Relaxed crystal structures

CaLa2Ga6 (P6/mmm), relaxed in r2SCAN:
{"group": "P6/mmm", "cell": {"a": 7.406, "c": 4.477}, "sites": [["Ca", "1a", 0, 0, 0], ["La", "2c", "1/3", "2/3", 0], ["Ga", "6k", 0.3332, 0, 0.5]]}

LaGa6 (P4/nbm), relaxed in r2SCAN:
{"group": "P4/nbm", "origin": 2, "cell": {"a": 6.084, "c": 7.687}, "sites": [["La", "2c", 0.75, 0.25, 0], ["Ga", "4g", 0.25, 0.25, 0.161], ["Ga", "8m", 0.4814, 0.5186, 0.3422]]}

LaPtGa6 (P4/mmm), relaxed in r2SCAN:
{"group": "P4/mmm", "cell": {"a": 4.373, "c": 7.955}, "sites": [["La", "1a", 0, 0, 0], ["Pt", "1b", 0, 0, 0.5], ["Ga", "2h", 0.5, 0.5, 0.1521], ["Ga", "4i", 0, 0.5, 0.3294]]}

LaHg2Ga3 (Cmcm), relaxed in r2SCAN:
{"group": "Cmcm", "cell": {"a": 4.499, "b": 25.291, "c": 4.604}, "sites": [["La", "4c", 0, 0.1507, 0.25], ["Ga", "4c", 0, 0.749, 0.25], ["Ga", "4c", 0, 0.3006, 0.25], ["Ga", "4c", 0, 0.3979, 0.25], ["Hg", "4c", 0, 0.5475, 0.25], ["Hg", "4c", 0, 0.9597, 0.25]]}

La4Pt9Ga24 (C2/m), relaxed in r2SCAN:
{"group": "C2/m", "cell": {"a": 7.612, "b": 13.155, "c": 13.371, "beta": 100.98}, "sites": [["La", "8j", 0.7304, 0.3336, 0.1916], ["Pt", "2a", 0, 0, 0], ["Pt", "4g", 0, 0.3304, 0], ["Pt", "4i", 0.1255, 0, 0.3641], ["Pt", "8j", 0.1189, 0.331, 0.3634], ["Ga", "4i", 0.353, 0, 0.0522], ["Ga", "8j", 0.3508, 0.3349, 0.057], ["Ga", "4i", 0.9276, 0, 0.1846], ["Ga", "8j", 0.627, 0.0997, 0.1838], ["Ga", "4i", 0.4514, 0, 0.3357], ["Ga", "8j", 0.4417, 0.3369, 0.3359], ["Ga", "4i", 0.8126, 0, 0.4408], ["Ga", "8j", 0.8146, 0.3332, 0.443]]}

La4Au9Ga24 (C2/m), relaxed in PBEsol:
{"group": "C2/m", "cell": {"a": 7.768, "b": 13.452, "c": 13.586, "beta": 101.14}, "sites": [["La", "8j", 0.7315, 0.3336, 0.1925], ["Au", "2a", 0, 0, 0], ["Au", "4g", 0, 0.329, 0], ["Au", "4i", 0.125, 0, 0.3655], ["Au", "8j", 0.1216, 0.3319, 0.3659], ["Ga", "4i", 0.356, 0, 0.0572], ["Ga", "8j", 0.3507, 0.3357, 0.0595], ["Ga", "4i", 0.9257, 0, 0.1855], ["Ga", "8j", 0.6288, 0.0991, 0.1848], ["Ga", "4i", 0.4478, 0, 0.3258], ["Ga", "8j", 0.4401, 0.336, 0.3264], ["Ga", "4i", 0.8129, 0, 0.438], ["Ga", "8j", 0.8139, 0.3335, 0.4394]]}

LaGa6 (C2/m), relaxed in r2SCAN:
{"group": "C2/m", "cell": {"a": 6.103, "b": 6.128, "c": 7.646, "beta": 90.27}, "sites": [["La", "2a", 0, 0, 0], ["Ga", "4i", 0.4893, 0, 0.1625], ["Ga", "8j", 0.2063, 0.2158, 0.6543]]}

LaGa4Ge2 (C2), relaxed in r2SCAN:
{"group": "C2", "cell": {"a": 6.485, "b": 6.233, "c": 7.316, "beta": 90.38}, "sites": [["La", "2a", 0, 0, 0], ["Ga", "4c", 0.4755, 0.013, 0.169], ["Ge", "4c", 0.218, 0.2131, 0.6695], ["Ga", "4c", 0.2294, 0.7926, 0.6547]]}

CaGa4Ge2 (C2), no spin, relaxed in r2SCAN:
{"group": "C2", "cell": {"a": 6.321, "b": 6.149, "c": 7.38, "beta": 89.35}, "sites": [["Ca", "2a", 0, 0, 0], ["Ga", "4c", 0.4716, 0.0101, 0.1656], ["Ge", "4c", 0.2036, 0.2035, 0.6631], ["Ga", "4c", 0.208, 0.7964, 0.6528]]}

LaNiGa7 (Cmcm), relaxed in r2SCAN:
{"group": "Cmcm", "cell": {"a": 4.42, "b": 33.934, "c": 4.335}, "sites": [["La", "4c", 0, 0.1689, 0.25], ["Ni", "4c", 0, 0.0592, 0.25], ["Ga", "4c", 0, 0.7505, 0.25], ["Ga", "4c", 0, 0.2904, 0.25], ["Ga", "4c", 0, 0.3622, 0.25], ["Ga", "4c", 0, 0.5965, 0.25], ["Ga", "4c", 0, 0.903, 0.25], ["Ga", "4c", 0, 0.5232, 0.25], ["Ga", "4c", 0, 0.9778, 0.25]]}

LaZn2Ga4 (P-4m2), relaxed in PBEsol:
{"group": "P-4m2", "cell": {"a": 4.165, "c": 7.855}, "sites": [["La", "1a", 0, 0, 0], ["Ga", "2f", 0.5, 0.5, 0.158], ["Ga", "2g", 0, 0.5, 0.3485], ["Zn", "2g", 0, 0.5, 0.66]]}

LaGa6 (Cmcm), relaxed in r2SCAN:
{"group": "Cmcm", "cell": {"a": 6.129, "b": 6.088, "c": 15.305}, "sites": [["La", "4c", 0, 1.0002, 0.25], ["Ga", "8f", 0, 0.5068, 0.1687], ["Ga", "16h", 0.2155, 0.2024, 0.0768]]}

LaGa6 (I4/mmm), relaxed in r2SCAN:
{"group": "I4/mmm", "cell": {"a": 4.311, "c": 29.856}, "sites": [["La", "4e", 0, 0, 0.1599], ["Ga", "2a", 0, 0, 0], ["Ga", "2b", 0, 0, 0.5], ["Ga", "8g", 0, 0.5, 0.0675], ["Ga", "4d", 0, 0.5, 0.25], ["Ga", "4e", 0, 0, 0.2982], ["Ga", "4e", 0, 0, 0.3813]]}

LaGa5Pb (P4/nmm), relaxed in PBEsol:
{"group": "P4/nmm", "origin": 2, "cell": {"a": 4.32, "c": 16.341}, "sites": [["La", "2c", 0.25, 0.25, 0.162], ["Ga", "2a", 0.75, 0.25, 0], ["Ga", "2c", 0.25, 0.25, 0.9143], ["Ga", "2c", 0.25, 0.25, 0.765], ["Ga", "4f", 0.75, 0.25, 0.3236], ["Pb", "2c", 0.25, 0.25, 0.4433]]}

LaGa5Sn (P4/nmm), relaxed in r2SCAN:
{"group": "P4/nmm", "origin": 2, "cell": {"a": 4.351, "c": 16.246}, "sites": [["La", "2c", 0.25, 0.25, 0.1661], ["Ga", "2a", 0.75, 0.25, 0], ["Ga", "2c", 0.25, 0.25, 0.9136], ["Ga", "2c", 0.25, 0.25, 0.7619], ["Ga", "4f", 0.75, 0.25, 0.3282], ["Sn", "2c", 0.25, 0.25, 0.439]]}

La3Ga14Pb2 (I4/mmm), relaxed in r2SCAN:
{"group": "I4/mmm", "cell": {"a": 4.399, "c": 43.365}, "sites": [["La", "2a", 0, 0, 0], ["La", "4e", 0, 0, 0.3784], ["Ga", "4e", 0, 0, 0.4715], ["Ga", "8g", 0, 0.5, 0.06], ["Ga", "4e", 0, 0, 0.0914], ["Ga", "4e", 0, 0, 0.1481], ["Ga", "8g", 0, 0.5, 0.1813], ["Pb", "4e", 0, 0, 0.2747]]}
